Relaxed point defects in ZnO (Fm-3m)

Each is one defect in a periodic cell, named by the atoms that it adds and removes. Nearby atoms may have rearranged, and its site needn't be the most stable one. Unless it was free, the lattice is the bulk crystal's, which may come from another functional.

One interstitial Be atom (BeO36Zn36, charge +2), relaxed in r2SCAN:
73
Lattice="0 -4.2675 8.5349 8.5349 0 4.2675 -4.2675 8.5349 0" pbc="T T T"
O -2.125 4.26 0.023
O 0.025 -0.005 2.05
Zn 2.186 -0.012 2.053
Zn -0.005 2.126 2.101
O 2.091 2.108 2.13
Zn -2.116 4.307 2.1
Zn 2.097 4.253 2.131
O -2.137 6.419 2.14
Zn 0.01 6.396 2.149
O -0.012 4.227 2.17
Zn 0.231 -0.216 4.021
O 6.426 -0.027 4.245
O 4.287 2.133 4.238
O 4.312 6.35 4.222
O 2.2 0.002 4.267
Zn 4.306 -0.014 4.255
Zn 2.117 2.111 4.266
Zn 6.415 2.07 4.277
O 2.109 4.228 4.297
Zn 4.218 4.236 4.294
O -2.11 4.29 4.274
Zn 0.01 4.252 4.274
Zn -2.068 6.373 4.26
O 0.025 6.402 4.271
Zn 2.14 6.394 4.259
O -0.086 1.996 4.369
Be -1.025 1.029 5.328
O -0.09 0.09 6.285
O -1.991 1.992 6.275
Zn 4.294 6.354 6.331
Zn -0.001 -2.125 6.376
O 2.118 -2.092 6.378
Zn 4.28 -2.096 6.394
Zn 2.122 0.008 6.391
O 4.323 0.011 6.427
Zn 6.431 -0.004 6.393
O 2.169 2.126 6.397
Zn 4.246 2.115 6.351
O 6.419 2.116 6.363
O 4.294 4.24 6.414
Zn -2.125 4.287 6.384
O 0.003 4.328 6.4
Zn 2.174 4.317 6.413
O 2.186 6.428 6.422
Zn 0.197 2.349 6.609
Zn 6.217 2.313 8.342
O -0.003 -2.119 8.471
Zn 2.12 -2.122 8.503
O 4.286 -2.089 8.537
Zn 6.411 -2.115 8.541
Zn -0.01 -0.007 8.513
O 2.085 0.003 8.504
Zn 4.24 0 8.527
Zn -2.111 2.119 8.506
O 4.243 2.112 8.544
O -2.104 4.243 8.47
O 2.12 4.247 8.52
Zn -4.252 4.26 8.483
Zn 4.227 4.286 8.54
O 4.275 6.355 8.53
O 6.542 0.092 8.638
O -0.007 2.117 8.58
Zn 2.156 2.121 8.583
Zn 0.019 4.331 8.564
O 6.411 -2.19 10.649
O 4.209 -0.018 10.648
O 4.311 4.207 10.644
Zn 4.207 -2.178 10.665
O 2.127 2.112 10.679
Zn 4.271 2.106 10.664
Zn 2.141 4.239 10.666
O 0.002 4.267 10.651
Zn 6.185 -0.214 10.855
